Relaxed structures from a DFT study of a Si dangling bond (backed by three Si) near the interface of HfSiO4 on Si(001)

They can include metastable forms and reference structures, such as a clean host or a free molecule. Learned potentials proposed many of the starting structures, and made any amorphous part.

A reaction's end (H4Hf19O88Si123), relaxed in r2SCAN:
234
Lattice="10.8885 0 0 0 10.8885 0 -1.2979 0.0441 32.6726" pbc="T T T"
O 1.169 3.928 0.071
O 3.549 6.823 0.052
O 9.211 1.412 0.182
Si 7.497 8.511 0.308
Si 4.821 5.816 0.434
Si 5.698 10.154 0.425
Si 0.233 5.234 0.455
Si 10.528 0.586 0.585
Si 8.065 2.511 0.653
Si 2.293 2.921 0.743
Si 2.531 7.953 0.722
H 10.022 10.102 1.197
Si 6.448 1.211 1.746
Si 9.297 4.201 1.731
Si 6.459 6.947 1.756
Si 3.855 9.536 1.834
Si 3.849 4.181 1.9
Si 8.865 9.28 2.017
Si 1.091 1.487 2.114
Si 1.082 6.737 2.054
Si 5.169 2.675 3.138
Si 7.834 5.503 3.072
Si 2.462 10.853 3.231
Si 7.828 0.053 3.286
Si 10.543 2.877 3.306
Si 5.104 8.146 3.274
Si 10.51 8.118 3.264
Si 2.487 5.44 3.382
Si 6.531 4.086 4.489
Si 3.783 1.381 4.575
Si 9.209 1.43 4.613
Si 9.147 6.771 4.6
Si 1.037 9.521 4.566
Si 6.47 9.531 4.618
Si 1.063 4.117 4.694
Si 3.798 6.839 4.7
Si 10.59 0.033 5.926
Si 5.189 5.43 5.94
Si 5.122 0.022 5.964
Si 2.421 2.709 5.981
Si 7.849 2.776 5.953
Si 10.55 5.473 5.99
Si 2.388 8.197 5.986
Si 7.835 8.167 5.969
Si 1.054 1.357 7.341
Si 6.494 1.394 7.302
Si 3.799 4.095 7.3
Si 1.025 6.84 7.331
Si 3.759 9.558 7.342
Si 9.225 9.55 7.284
Si 9.21 4.102 7.352
Si 6.502 6.798 7.35
Si 7.858 0.016 8.642
Si 2.419 5.466 8.642
Si 2.411 0.017 8.721
Si -0.31 2.732 8.695
Si 5.149 2.749 8.67
Si 7.866 5.459 8.726
Si -0.319 8.207 8.676
Si 5.124 8.176 8.692
Si 3.804 1.4 10.036
Si 9.192 1.364 10.033
Si 1.082 4.112 10.024
Si 3.747 6.814 10.046
Si 6.517 9.547 10.033
Si 6.486 4.092 10.071
Si 9.229 6.851 10.052
Si 1.042 9.528 10.063
Si 5.164 0.036 11.386
Si 7.828 2.7 11.421
Si 2.473 2.781 11.387
Si -0.273 5.488 11.373
Si 5.119 5.471 11.411
Si 2.399 8.165 11.434
Si 7.864 8.191 11.424
Si -0.339 10.892 11.383
Si 1.084 1.379 12.633
Si 9.227 4.115 12.664
Si 3.811 9.556 12.721
Si 6.468 1.354 12.849
Si 3.81 4.122 12.831
Si 1.049 6.804 12.828
Si 6.474 6.83 12.768
Si 9.211 9.556 12.805
Si -0.247 2.758 13.93
Si 2.422 0.042 14.006
Si 7.836 5.401 14.046
Si 5.151 8.247 14.143
Si 5.136 2.747 14.243
Si 2.45 5.477 14.208
Si -0.34 8.174 14.169
Si 7.832 10.866 14.214
Si 9.301 1.451 15.296
Si 1.038 4.037 15.421
Si 9.071 6.822 15.436
Si 1.134 9.566 15.406
Si 3.652 1.38 15.506
Si 6.587 4.075 15.581
Si 3.841 6.873 15.552
Si 6.507 9.495 15.688
Si -0.145 0.198 16.61
Si -0.512 5.304 16.588
Si 5.608 5.878 16.719
Si 8.345 2.97 16.798
Si 2.724 8.53 16.824
Si 4.886 10.793 16.825
Si 2 2.445 16.888
Si 7.308 7.545 16.893
O 9.347 4.206 17.255
O 0.885 1.277 17.374
O 3.837 9.644 17.527
H 9.962 10.342 17.628
O 0.314 6.184 17.674
O 5.349 0.822 18.108
O 8.194 2.042 18.101
H 5.233 5.522 18.109
O 2.064 8.21 18.287
O 2.371 2.983 18.368
O 7.62 7.538 18.505
Hf 0.576 7.165 19.316
O 3.147 0.645 19.622
Si 4.78 1.001 19.607
O -0.313 0.452 19.837
O 9.909 8.565 19.771
Hf 3.189 9.417 19.892
Hf 8.837 1.723 19.954
Hf 1.514 2.1 19.982
O 9.806 5.886 20.009
O -0.119 3.264 20.146
O 4.15 7.733 20.085
O 5.089 2.447 20.233
O 7.511 0.385 20.299
O 4.334 5.046 20.251
O 1.943 6.248 20.322
O 1.267 9.214 20.35
O 8.317 3.637 20.448
Hf 8.238 7.291 20.367
Si -0.233 9.844 20.509
O 5.201 10.538 20.47
Si 9.707 4.388 20.722
Si 3.514 6.369 20.732
Si 4.242 3.62 21.011
O 2.7 3.172 21.093
O 7.6 8.99 21.275
Si 6.621 10.364 21.44
O 7.046 6.226 21.658
O 1.389 0.951 21.887
O 9.335 1.664 22.101
O 3.173 9.764 22.05
O -0.63 9.908 22.071
O 9.953 4.731 22.297
O 3.623 6.572 22.313
O 9.296 7.362 22.35
O 4.904 3.883 22.503
O 6.914 0.575 22.65
O 5.739 9.248 22.607
Si 2.671 0.298 22.713
O 3.84 1.356 22.921
Si 8.023 1.673 23.117
Si 9.662 6.036 23.224
Hf 7.349 8.007 23.2
Hf -0.178 0.398 23.313
Hf 6.554 5.043 23.33
Hf 4.134 8.193 23.321
O 7.341 3.115 23.367
O 5.739 6.968 23.901
O 2.083 7.997 24.011
O 8.252 5.904 24.059
O 1.858 10.902 24.1
Hf 4.582 2.682 24.202
O 0.051 6.182 24.18
O 8.909 1 24.346
O 7.842 9.148 24.663
Si 1.351 6.82 24.875
O 5.691 1.309 25.018
O -0.228 10.022 24.95
O 5.633 4.385 25.172
O 2.459 5.671 25.2
O 3.985 9.207 25.16
O 3.022 3.119 25.333
Hf 1.764 9.431 25.718
Hf 8.873 10.328 25.792
Si 2.545 4.403 26.204
O 0.976 7.679 26.197
Si 5.927 1.099 26.581
Si 4.545 9.26 26.687
O 7.468 0.695 26.92
O -1.032 1.201 26.926
O 1.084 4.302 26.929
O 5.667 8.15 27.055
O 5.094 10.717 27.075
Hf 5.727 4.424 27.217
O 1.241 10.656 27.189
O 5.635 2.495 27.306
O 3.606 4.625 27.442
O 9.004 9.181 27.397
O 3.174 9.102 27.516
O 7.645 4.714 27.747
Si 0.24 0.801 27.784
O 1.171 2.035 28.364
Si 5.827 7.659 28.62
Hf 8.441 1.111 28.671
O 5.211 6.153 28.658
Hf 0.625 4.107 28.776
O 9.596 3.212 28.891
Si 8.502 8.899 28.898
O 3.598 0.867 29.033
Si 8.668 4.603 28.996
O 7.414 7.687 28.985
O -0.549 0.309 29.146
O -0.902 5.617 29.068
Si 2.36 1.709 29.535
O 5.272 3.814 29.547
O 7.886 10.28 29.466
O 1.639 5.724 29.642
O 4.941 8.597 29.571
Hf 3.703 5.06 29.704
Hf 3.385 9.802 29.665
O 7.201 2.077 29.787
O -1.048 8.515 29.804
O 2.436 3.316 29.881
O 1.655 8.766 29.931
O 7.748 4.548 30.342
Si 6.568 3.4 30.43
Hf 0.201 7.019 30.409
O 1.634 0.657 30.547
Hf 0.247 10.103 30.686
O 3.97 5.407 31.594
O 3.849 10.259 31.563
O -0.931 6.108 31.726
O -0.944 0.109 31.944
O 6.117 3.184 31.96
O 0.377 8.479 32.066
H 1.65 2.213 32.325

A reaction's end (H4Hf19O88Si123), relaxed in r2SCAN:
234
Lattice="10.8885 0 0 0 10.8885 0 -1.2979 0.0441 32.6726" pbc="T T T"
O 1.223 3.948 0.07
O 3.626 6.832 0.102
O 9.266 1.45 0.155
Si 4.636 5.589 0.345
Si 7.602 8.615 0.31
Si 0.262 5.236 0.449
Si 5.718 10.171 0.413
Si 8.111 2.512 0.637
Si 10.34 0.334 0.709
Si 2.559 7.948 0.733
Si 2.26 2.861 0.752
H 5.94 6.144 1.033
Si 6.493 1.223 1.744
Si 9.341 4.206 1.728
Si 3.884 9.553 1.831
Si 9.145 9.558 1.868
Si 3.798 4.104 1.967
Si 6.795 7.238 1.98
Si 1.036 1.404 2.061
Si 1.105 6.748 2.055
Si 7.977 5.543 3.14
Si 2.505 0.012 3.225
Si 5.246 2.689 3.153
Si 10.573 8.217 3.215
Si 7.876 0.048 3.277
Si 10.59 2.867 3.293
Si 5.123 8.196 3.309
Si 2.498 5.464 3.402
Si 6.588 4.135 4.497
Si 3.835 1.409 4.58
Si 9.231 1.452 4.607
Si 9.266 6.858 4.615
Si 1.105 9.553 4.567
Si 6.522 9.576 4.638
Si 1.089 4.118 4.698
Si 3.839 6.845 4.712
Si 10.631 0.06 5.916
Si 5.168 0.058 5.979
Si 2.466 2.73 5.985
Si 7.897 2.808 5.957
Si 5.237 5.452 5.954
Si 10.618 5.511 6
Si 2.438 8.224 5.993
Si 7.886 8.198 5.976
Si 1.092 1.378 7.34
Si 6.541 1.43 7.311
Si 3.841 4.115 7.307
Si 1.086 6.866 7.347
Si 3.807 9.585 7.35
Si 9.272 9.582 7.288
Si 9.255 4.142 7.35
Si 6.551 6.826 7.356
Si 7.902 0.045 8.646
Si 2.446 0.038 8.724
Si -0.269 2.76 8.691
Si 5.188 2.772 8.68
Si 2.469 5.488 8.655
Si 7.906 5.483 8.733
Si -0.277 8.229 8.678
Si 5.17 8.201 8.697
Si 3.839 1.42 10.039
Si 9.232 1.392 10.035
Si 1.121 4.134 10.027
Si 6.559 9.574 10.036
Si 6.524 4.115 10.077
Si 3.793 6.838 10.054
Si 9.268 6.876 10.056
Si 1.078 9.549 10.068
Si -0.305 0.025 11.386
Si 5.198 0.055 11.389
Si 7.862 2.72 11.426
Si 2.506 2.799 11.39
Si -0.239 5.507 11.376
Si 5.155 5.49 11.419
Si 2.434 8.184 11.438
Si 7.899 8.212 11.427
Si 1.116 1.397 12.636
Si 9.26 4.134 12.667
Si 3.843 9.575 12.724
Si 3.84 4.138 12.834
Si 1.081 6.822 12.831
Si 6.508 6.851 12.772
Si 9.243 9.576 12.809
Si 6.5 1.373 12.852
Si -0.219 2.772 13.932
Si 2.45 0.057 14.008
Si 7.864 5.417 14.047
Si 5.177 8.262 14.146
Si 5.161 2.76 14.247
Si 2.476 5.489 14.21
Si -0.312 8.19 14.172
Si 7.858 10.881 14.217
Si 9.329 1.466 15.298
Si 1.063 4.049 15.425
Si 9.096 6.837 15.438
Si 1.16 9.582 15.408
Si 3.674 1.393 15.512
Si 6.612 4.089 15.579
Si 3.864 6.885 15.553
Si 6.53 9.51 15.69
Si -0.122 0.21 16.614
Si -0.494 5.312 16.587
Si 5.63 5.888 16.717
Si 8.364 2.979 16.798
Si 2.74 8.535 16.826
Si 4.9 10.797 16.827
Si 2.02 2.458 16.895
Si 7.326 7.557 16.887
O 9.366 4.214 17.258
O 0.904 1.289 17.39
O 3.854 9.645 17.529
H 9.982 10.348 17.624
O 0.328 6.192 17.674
O 5.355 0.825 18.114
O 8.201 2.049 18.098
H 5.258 5.536 18.11
O 2.072 8.216 18.287
O 2.381 2.996 18.378
O 7.624 7.548 18.502
Hf 0.572 7.176 19.315
O 3.137 0.643 19.615
Si 4.77 1 19.606
O -0.33 0.455 19.837
O 9.898 8.568 19.771
Hf 3.184 9.416 19.892
Hf 8.821 1.725 19.957
Hf 1.5 2.094 19.971
O 9.8 5.889 20.002
O -0.132 3.261 20.139
O 4.143 7.732 20.094
O 5.075 2.448 20.227
O 4.312 5.045 20.241
O 7.492 0.389 20.299
O 1.928 6.257 20.329
O 1.255 9.221 20.339
O 8.306 3.642 20.445
Hf 8.23 7.293 20.364
Si -0.245 9.847 20.508
O 5.184 10.536 20.471
Si 9.699 4.391 20.713
Si 3.501 6.369 20.735
Si 4.22 3.619 20.999
O 2.681 3.165 21.091
O 7.584 8.989 21.272
Si 6.605 10.361 21.439
O 7.028 6.224 21.649
O 1.369 0.945 21.885
O 9.316 1.661 22.107
O 3.151 9.753 22.052
O -0.644 9.904 22.07
O 9.943 4.729 22.289
O 3.608 6.561 22.316
O 9.278 7.359 22.348
O 4.886 3.879 22.488
O 5.719 9.241 22.604
Si 2.647 0.289 22.712
O 6.897 0.566 22.652
O 3.824 1.34 22.905
Si 8.003 1.665 23.122
Si 9.643 6.03 23.218
Hf 7.329 8.001 23.194
Hf -0.199 0.393 23.317
Hf 6.533 5.039 23.311
Hf 4.114 8.188 23.32
O 7.314 3.105 23.365
O 5.721 6.96 23.897
O 8.23 5.892 24.049
O 2.062 7.986 24.016
O 1.836 10.897 24.103
Hf 4.566 2.669 24.177
O 0.025 6.174 24.181
O 8.887 0.99 24.352
O 7.819 9.133 24.663
Si 1.328 6.808 24.874
O 5.668 1.298 25.006
O -0.252 10.012 24.951
O 5.604 4.379 25.151
O 2.427 5.65 25.196
O 3.958 9.207 25.155
O 2.994 3.094 25.298
Hf 1.729 9.42 25.725
Hf 8.846 10.31 25.798
Si 2.505 4.364 26.177
O 0.952 7.662 26.198
Si 5.892 1.09 26.57
Si 4.511 9.266 26.682
O 7.422 0.661 26.915
O 9.805 1.159 26.95
O 1.047 4.249 26.903
O 5.645 8.171 27.052
O 5.027 10.734 27.072
Hf 5.709 4.417 27.182
O 1.162 10.59 27.23
O 5.617 2.49 27.295
O 3.567 4.578 27.419
O 8.965 9.164 27.408
O 3.141 9.088 27.509
O 7.619 4.712 27.705
Si 0.175 0.75 27.822
O 1.105 1.992 28.377
O 5.171 6.127 28.597
Si 5.784 7.637 28.604
Hf 8.376 1.083 28.677
Hf 0.573 4.08 28.75
O 9.547 3.204 28.868
Si 8.447 8.88 28.905
Si 8.63 4.601 28.963
O -0.939 5.61 29.031
O 7.367 7.659 28.983
O 3.515 0.824 29.053
O -0.623 0.295 29.194
O 5.24 3.803 29.54
O 7.803 10.255 29.459
Si 2.284 1.676 29.558
Hf 3.649 5.012 29.614
O 1.6 5.708 29.596
O 4.877 8.534 29.573
Hf 3.332 9.758 29.67
O 7.16 2.071 29.792
O -1.113 8.506 29.828
O 2.383 3.294 29.851
O 1.589 8.761 29.907
O 7.708 4.559 30.305
Si 6.539 3.403 30.427
Hf 0.166 7.018 30.364
O 1.552 0.666 30.604
Hf 0.174 10.095 30.748
O 3.86 5.27 31.541
O 3.828 10.231 31.562
O -0.926 6.09 31.706
O 6.124 3.211 31.969
O 0.423 8.415 32.053
O -1.042 10.785 32.067
H 1.703 2.232 32.338

A reaction's end (H4Hf19O88Si123), relaxed in r2SCAN:
234
Lattice="10.8885 0 0 0 10.8885 0 -1.2979 0.0441 32.6726" pbc="T T T"
O 9.247 1.435 0.137
O 1.207 3.944 0.061
O 3.593 6.821 0.067
Si 4.828 5.779 0.431
Si 5.629 10.252 0.44
Si 0.253 5.23 0.451
Si 8.105 2.507 0.628
Si 7.435 8.656 0.618
Si 10.352 0.354 0.684
Si 2.282 2.89 0.743
Si 2.552 7.931 0.72
Si 9.329 4.189 1.727
Si 6.482 1.245 1.76
Si 6.453 6.88 1.788
Si 3.844 9.536 1.848
Si 3.847 4.157 1.898
Si 9.192 9.575 1.876
Si 1.043 1.419 2.04
Si 1.105 6.733 2.055
Si 5.192 2.691 3.146
Si 7.889 5.495 3.084
Si 10.559 8.179 3.218
Si 2.468 10.892 3.225
Si 7.857 0.031 3.274
Si 10.581 2.852 3.285
Si 5.126 8.157 3.276
Si 2.507 5.434 3.38
Si 6.564 4.093 4.494
Si 3.807 1.391 4.572
Si 9.225 1.431 4.597
Si 9.192 6.824 4.562
Si 1.082 9.531 4.565
Si 6.501 9.539 4.616
Si 1.081 4.108 4.681
Si 3.824 6.833 4.692
Si 10.614 0.038 5.914
Si 5.218 5.434 5.939
Si 5.146 0.03 5.956
Si 2.444 2.715 5.979
Si 7.878 2.775 5.95
Si 10.576 5.495 5.957
Si 2.424 8.202 5.983
Si 7.863 8.174 5.962
Si 1.074 1.361 7.334
Si 6.518 1.399 7.298
Si 3.822 4.099 7.297
Si 9.239 4.12 7.331
Si 1.053 6.842 7.318
Si 6.53 6.805 7.344
Si 3.789 9.565 7.34
Si 9.251 9.558 7.278
Si 7.882 0.021 8.637
Si 2.442 5.471 8.637
Si 2.431 0.021 8.715
Si -0.286 2.744 8.682
Si 5.171 2.753 8.666
Si 7.891 5.462 8.718
Si -0.293 8.209 8.665
Si 5.152 8.182 8.688
Si 3.824 1.404 10.031
Si 9.214 1.375 10.024
Si 1.104 4.117 10.018
Si 3.77 6.82 10.04
Si 9.253 6.856 10.045
Si 6.541 9.553 10.03
Si 6.509 4.097 10.065
Si 1.062 9.531 10.057
Si 5.183 0.039 11.382
Si 7.847 2.704 11.417
Si 2.492 2.784 11.383
Si -0.254 5.492 11.368
Si 5.138 5.475 11.405
Si 2.419 8.169 11.429
Si 7.885 8.194 11.42
Si -0.32 10.898 11.376
Si 1.101 1.383 12.629
Si 9.245 4.119 12.661
Si 3.829 9.561 12.718
Si 6.486 1.358 12.845
Si 3.828 4.125 12.826
Si 1.067 6.808 12.824
Si 6.492 6.835 12.764
Si 9.229 9.562 12.8
Si -0.232 2.76 13.928
Si 2.439 0.045 14.003
Si 7.852 5.405 14.042
Si 5.166 8.25 14.142
Si 5.151 2.749 14.24
Si 2.466 5.479 14.204
Si -0.324 8.177 14.165
Si 7.847 10.868 14.211
Si 9.316 1.453 15.294
Si 1.052 4.04 15.419
Si 9.085 6.826 15.434
Si 1.149 9.569 15.402
Si 3.664 1.384 15.506
Si 6.601 4.078 15.576
Si 3.854 6.876 15.551
Si 6.519 9.499 15.688
Si -0.132 0.199 16.608
Si -0.501 5.306 16.585
Si 5.621 5.879 16.716
Si 8.356 2.971 16.796
Si 2.733 8.531 16.825
Si 4.894 10.794 16.826
Si 2.01 2.449 16.889
Si 7.319 7.548 16.89
O 9.359 4.206 17.252
O 0.896 1.278 17.376
O 3.845 9.644 17.528
H 9.978 10.339 17.624
O 0.319 6.185 17.675
O 5.351 0.823 18.113
O 8.2 2.044 18.1
H 5.248 5.523 18.107
O 2.066 8.214 18.287
O 2.372 2.987 18.371
O 7.624 7.541 18.504
Hf 0.573 7.171 19.316
O 3.142 0.647 19.621
Si 4.774 1.003 19.609
O -0.322 0.455 19.839
O 9.903 8.568 19.775
Hf 3.186 9.419 19.894
Hf 8.829 1.726 19.957
Hf 1.507 2.101 19.98
O 9.802 5.89 20.009
O -0.125 3.266 20.147
O 4.146 7.736 20.09
O 5.081 2.45 20.233
O 7.5 0.391 20.303
O 4.325 5.049 20.252
O 1.936 6.255 20.326
O 1.261 9.219 20.346
O 8.312 3.642 20.449
Hf 8.232 7.294 20.369
Si -0.24 9.847 20.511
O 5.192 10.54 20.474
Si 9.703 4.392 20.722
Si 3.507 6.373 20.736
Si 4.232 3.622 21.01
O 2.691 3.173 21.094
O 7.589 8.992 21.276
Si 6.612 10.367 21.444
O 7.035 6.228 21.66
O 1.378 0.952 21.888
O 9.326 1.665 22.107
O 3.161 9.763 22.055
O -0.637 9.909 22.073
O 9.946 4.734 22.298
O 3.613 6.575 22.317
O 9.285 7.364 22.352
O 4.893 3.884 22.502
O 5.727 9.249 22.611
Si 2.658 0.299 22.716
O 6.905 0.575 22.655
O 3.828 1.355 22.919
Si 8.013 1.674 23.123
Si 9.651 6.038 23.226
Hf 7.337 8.008 23.201
Hf -0.19 0.4 23.317
Hf 6.542 5.044 23.33
Hf 4.122 8.196 23.327
O 7.33 3.116 23.37
O 5.727 6.969 23.905
O 2.072 7.997 24.022
O 8.239 5.904 24.059
O 1.845 10.904 24.104
Hf 4.566 2.683 24.2
O 0.035 6.185 24.186
O 8.898 1 24.353
O 7.833 9.146 24.666
Si 1.336 6.821 24.883
O 5.672 1.307 25.017
O -0.24 10.025 24.957
O 5.614 4.386 25.169
O 2.436 5.666 25.211
O 3.968 9.214 25.167
O 3.003 3.114 25.329
Hf 1.74 9.435 25.726
Hf 8.857 10.326 25.799
Si 2.522 4.391 26.207
O 0.959 7.68 26.203
Si 5.906 1.1 26.58
Si 4.527 9.269 26.692
O 7.443 0.686 26.92
O 1.062 4.28 26.932
O -1.056 1.181 26.95
O 5.653 8.165 27.063
O 5.06 10.731 27.084
Hf 5.707 4.425 27.212
O 1.204 10.632 27.219
O 5.617 2.496 27.305
O 3.583 4.613 27.445
O 8.979 9.176 27.406
O 3.159 9.1 27.525
O 7.625 4.717 27.733
Si 0.208 0.78 27.819
O 1.132 2.019 28.395
O 5.187 6.146 28.643
Si 5.8 7.653 28.622
Hf 8.406 1.102 28.679
Hf 0.598 4.099 28.78
O 9.568 3.21 28.887
Si 8.473 8.894 28.905
Si 8.645 4.603 28.985
O 7.384 7.68 28.999
O 3.539 0.849 29.058
O -0.924 5.615 29.056
O -0.59 0.306 29.184
O 5.249 3.81 29.544
O 7.839 10.27 29.467
Si 2.312 1.7 29.576
O 1.619 5.721 29.638
O 4.907 8.57 29.587
Hf 3.679 5.049 29.697
Hf 3.348 9.781 29.662
O 7.172 2.078 29.785
O -1.086 8.512 29.821
O 2.408 3.312 29.893
O 1.616 8.777 29.925
O 7.722 4.557 30.328
Si 6.547 3.405 30.428
Hf 0.178 7.021 30.395
O 1.578 0.673 30.606
Hf 0.196 10.105 30.739
O 3.979 5.392 31.586
O 3.85 10.265 31.561
O -0.949 6.104 31.719
H 6.562 8.296 31.922
O 6.112 3.198 31.963
O -1.042 10.798 32.042
O 0.402 8.43 32.058
H 1.689 2.229 32.326

A reaction's end (H4Hf19O88Si123), relaxed in r2SCAN:
234
Lattice="10.8885 0 0 0 10.8885 0 -1.2979 0.0441 32.6726" pbc="T T T"
O 1.24 3.954 0.07
O 9.238 1.428 0.15
Si 7.646 8.661 0.178
Si 4.764 5.859 0.362
Si 5.702 10.156 0.398
Si 0.281 5.235 0.457
Si 8.085 2.483 0.632
Si 10.342 0.339 0.694
Si 2.322 2.903 0.746
Si 2.501 7.949 0.709
Si 6.306 7.312 1.495
Si 9.383 4.128 1.72
Si 6.476 1.2 1.751
Si 3.857 9.534 1.821
Si 9.13 9.552 1.837
Si 3.886 4.199 1.888
Si 1.068 1.412 2.023
Si 1.094 6.742 2.072
H 7.135 6.052 2.188
Si 5.201 2.68 3.122
Si 10.543 8.208 3.193
Si 2.481 10.882 3.207
Si 7.872 0.025 3.264
Si 10.616 2.817 3.3
Si 8.075 5.315 3.257
Si 5.113 8.197 3.303
Si 2.518 5.441 3.374
Si 6.548 4.038 4.538
Si 3.813 1.389 4.562
Si 9.233 1.415 4.603
Si 9.234 6.862 4.6
Si 1.089 9.529 4.554
Si 6.514 9.559 4.623
Si 1.098 4.108 4.679
Si 3.835 6.826 4.694
Si 10.626 0.029 5.916
Si 5.155 0.039 5.961
Si 2.454 2.711 5.977
Si 7.902 2.751 5.98
Si 5.224 5.432 5.953
Si 10.602 5.491 5.974
Si 2.433 8.202 5.978
Si 7.856 8.181 5.977
Si 1.082 1.359 7.335
Si 6.524 1.39 7.319
Si 3.829 4.091 7.303
Si 9.249 4.124 7.343
Si 1.072 6.847 7.329
Si 3.795 9.568 7.338
Si 9.262 9.556 7.285
Si 6.536 6.802 7.357
Si 7.892 0.013 8.649
Si 2.453 5.467 8.644
Si 2.438 0.021 8.717
Si -0.277 2.741 8.687
Si 5.179 2.751 8.678
Si 7.899 5.462 8.729
Si -0.285 8.206 8.673
Si 5.154 8.183 8.691
Si 3.83 1.401 10.037
Si 9.221 1.373 10.03
Si 1.112 4.114 10.024
Si 3.777 6.819 10.046
Si 6.546 9.547 10.037
Si 6.516 4.096 10.073
Si 9.261 6.855 10.053
Si 1.069 9.531 10.061
Si 5.189 0.036 11.386
Si 7.854 2.701 11.423
Si 2.498 2.782 11.388
Si -0.247 5.488 11.374
Si 5.145 5.474 11.412
Si 2.424 8.167 11.434
Si 7.891 8.191 11.426
Si -0.313 10.896 11.381
Si 1.107 1.381 12.633
Si 9.251 4.117 12.665
Si 3.834 9.558 12.722
Si 6.491 1.355 12.849
Si 3.833 4.124 12.831
Si 1.072 6.806 12.828
Si 6.497 6.833 12.771
Si 9.234 9.56 12.804
Si -0.227 2.757 13.931
Si 2.443 0.043 14.006
Si 7.856 5.401 14.046
Si 5.17 8.247 14.146
Si 5.154 2.746 14.243
Si 2.47 5.476 14.208
Si -0.32 8.175 14.169
Si 7.85 10.865 14.214
Si 9.319 1.451 15.295
Si 1.055 4.038 15.422
Si 9.088 6.824 15.437
Si 1.152 9.567 15.404
Si 3.667 1.382 15.509
Si 6.604 4.076 15.578
Si 3.856 6.873 15.555
Si 6.522 9.498 15.69
Si -0.13 0.196 16.609
Si -0.499 5.303 16.588
Si 5.624 5.875 16.718
Si 8.358 2.968 16.796
Si 2.734 8.528 16.827
Si 4.895 10.791 16.828
Si 2.011 2.447 16.892
Si 7.319 7.546 16.89
O 9.361 4.203 17.253
O 0.898 1.275 17.376
O 3.847 9.64 17.526
H 9.979 10.335 17.623
O 0.321 6.184 17.675
O 5.349 0.822 18.113
O 8.197 2.039 18.097
H 5.252 5.519 18.109
O 2.063 8.215 18.287
O 2.371 2.987 18.373
O 7.62 7.541 18.503
Hf 0.568 7.172 19.316
O 3.136 0.645 19.616
Si 4.768 1.002 19.607
O -0.33 0.454 19.836
O 9.896 8.568 19.772
Hf 3.18 9.419 19.9
Hf 8.822 1.723 19.957
Hf 1.501 2.099 19.98
O 9.797 5.889 20.005
O -0.131 3.265 20.144
O 4.141 7.735 20.088
O 5.074 2.45 20.229
O 4.317 5.049 20.248
O 7.491 0.389 20.3
O 1.93 6.256 20.327
O 1.253 9.218 20.345
O 8.306 3.641 20.44
Hf 8.226 7.293 20.37
Si -0.247 9.847 20.509
O 5.183 10.539 20.473
Si 9.696 4.391 20.717
Si 3.502 6.373 20.736
Si 4.225 3.622 21.006
O 2.684 3.172 21.093
O 7.582 8.991 21.275
Si 6.604 10.365 21.443
O 7.028 6.227 21.655
O 1.37 0.95 21.884
O 9.316 1.664 22.103
O 3.152 9.762 22.054
O -0.645 9.908 22.07
O 9.936 4.731 22.293
O 3.608 6.573 22.316
O 9.278 7.362 22.348
O 4.887 3.884 22.497
O 5.719 9.248 22.608
Si 2.648 0.298 22.715
O 6.895 0.576 22.652
O 3.82 1.353 22.914
Si 8.004 1.673 23.12
Si 9.644 6.035 23.221
Hf 7.329 8.007 23.2
Hf -0.2 0.398 23.317
Hf 6.535 5.042 23.327
Hf 4.115 8.194 23.328
O 7.326 3.117 23.364
O 5.721 6.968 23.904
O 2.063 7.997 24.017
O 8.232 5.904 24.056
O 1.833 10.906 24.103
Hf 4.554 2.684 24.194
O 0.031 6.18 24.177
O 8.888 0.999 24.349
O 7.822 9.147 24.661
Si 1.329 6.819 24.876
O 5.663 1.314 25.015
O -0.253 10.023 24.952
O 5.607 4.385 25.163
O 2.432 5.668 25.203
O 3.956 9.219 25.159
O 2.989 3.113 25.318
Hf 1.726 9.433 25.726
Hf 8.846 10.324 25.801
Si 2.51 4.39 26.197
O 0.946 7.677 26.196
Si 5.892 1.102 26.579
Si 4.509 9.276 26.687
O 7.425 0.675 26.917
O 9.812 1.186 26.94
O 1.05 4.284 26.92
O 5.641 8.179 27.056
O 5.03 10.743 27.078
Hf 5.705 4.429 27.205
O 1.179 10.629 27.217
O 5.618 2.5 27.307
O 3.574 4.605 27.433
O 8.971 9.17 27.401
O 3.136 9.1 27.512
O 7.617 4.725 27.734
Si 0.188 0.786 27.81
O 1.117 2.023 28.38
O 5.176 6.147 28.617
Si 5.788 7.656 28.612
Hf 8.385 1.105 28.677
Hf 0.583 4.106 28.769
O 9.554 3.218 28.882
Si 8.462 8.89 28.902
Si 8.636 4.613 28.988
O 7.371 7.679 28.985
O 3.519 0.846 29.059
O -0.932 5.622 29.064
O -0.612 0.317 29.174
O 7.828 10.27 29.456
Si 2.292 1.702 29.567
O 5.24 3.817 29.552
O 1.609 5.728 29.615
O 4.88 8.566 29.57
Hf 3.663 5.052 29.664
Hf 3.325 9.777 29.662
O 7.16 2.081 29.797
O -1.095 8.509 29.816
O 2.392 3.317 29.879
O 1.594 8.767 29.943
O 7.713 4.562 30.331
Si 6.538 3.411 30.436
Hf 0.184 7.031 30.408
O 1.55 0.684 30.598
Hf 0.166 10.117 30.734
O 3.949 5.428 31.55
O 3.802 10.244 31.558
O -0.947 6.103 31.728
O 6.111 3.208 31.976
O -1.06 10.833 32.029
O 0.334 8.476 32.075
H 1.731 2.243 32.33
O 2.144 6.83 32.646
